Relaxed surfaces of BaPdPt2 (P63/mmc)

Miller indices refer to the conventional cell with roughly a = 5.5 Å, c = 18.3 Å. A slab's termination, or an adsorbate's site, needn't be the most stable one. Unless it was free, the lattice is the bulk crystal's, which may come from another functional.

A (0001) slab (12 Ba, 12 Pd and 24 Pt atoms), relaxed in r2SCAN:
48
Lattice="5.5462 0 0 0 9.6063 0 0 0 34.052" pbc="T T F"
Pd 0 9.586 8.116
Ba 2.773 1.65 8.478
Ba 0 6.35 8.534
Pt 0 1.648 10.232
Pt 1.383 4.016 10.268
Pt 4.163 4.016 10.268
Pt 2.773 6.384 10.275
Pt 1.412 8.763 10.25
Pt 4.134 8.763 10.25
Pd 0 0.012 12.441
Ba 2.773 1.606 12.439
Pd 0 3.16 12.489
Pd 2.773 4.792 12.476
Ba 0 6.396 12.465
Pd 2.773 8.039 12.482
Pt 0 1.603 14.695
Pt 1.377 3.997 14.697
Pt 4.17 3.997 14.697
Pt 2.773 6.414 14.694
Pt 1.392 8.8 14.687
Pt 4.155 8.8 14.687
Ba 2.773 1.601 16.296
Ba 0 6.404 16.304
Pd 0 0.003 17.02
Pd 2.773 4.801 17.032
Ba 2.773 8.006 17.748
Ba 0 3.202 17.756
Pt 1.396 0.806 19.355
Pt 4.15 0.806 19.355
Pt 2.773 3.2 19.357
Pt 1.382 5.609 19.365
Pt 4.165 5.609 19.365
Pt 0 7.996 19.358
Pd 0 0.012 21.576
Pd 2.773 1.643 21.563
Ba 0 3.197 21.613
Pd 2.773 4.791 21.611
Pd 0 6.37 21.57
Ba 2.773 8.014 21.587
Pt 1.39 0.788 23.784
Pt 4.156 0.788 23.784
Pt 2.773 3.155 23.82
Pt 1.361 5.646 23.802
Pt 4.186 5.646 23.802
Pt 0 8.026 23.777
Ba 2.773 8.059 25.518
Ba 0 3.153 25.574
Pd 2.773 4.824 25.936

A (0001) slab (6 Ba, 6 Pd and 12 Pt atoms), relaxed in r2SCAN with the first 12 atoms held:
24
Lattice="5.5462 0 0 -2.7731 4.8031 0 0 0 33.3255" pbc="T T F"
Pd 0 0 12.463
Ba 2.773 1.601 12.463
Pd 0 3.202 12.463
Pt 0 1.611 14.694
Pt -1.378 3.998 14.694
Pt 1.378 3.998 14.694
Ba 2.773 1.601 16.3
Pd 0 0 17.026
Ba 0 3.202 17.752
Pt 1.395 0.805 19.357
Pt 4.151 0.805 19.357
Pt 2.773 3.192 19.357
Pd 0 0 8.123
Ba 2.773 1.601 8.403
Pt 0 1.63 10.258
Pt -1.362 3.988 10.258
Pt 1.362 3.988 10.258
Pd 0 0 21.606
Pd 2.773 1.601 21.568
Ba 0 3.202 21.575
Pt 1.39 0.803 23.817
Pt 4.156 0.803 23.817
Pt 2.773 3.198 23.817
Ba 0 3.202 25.452
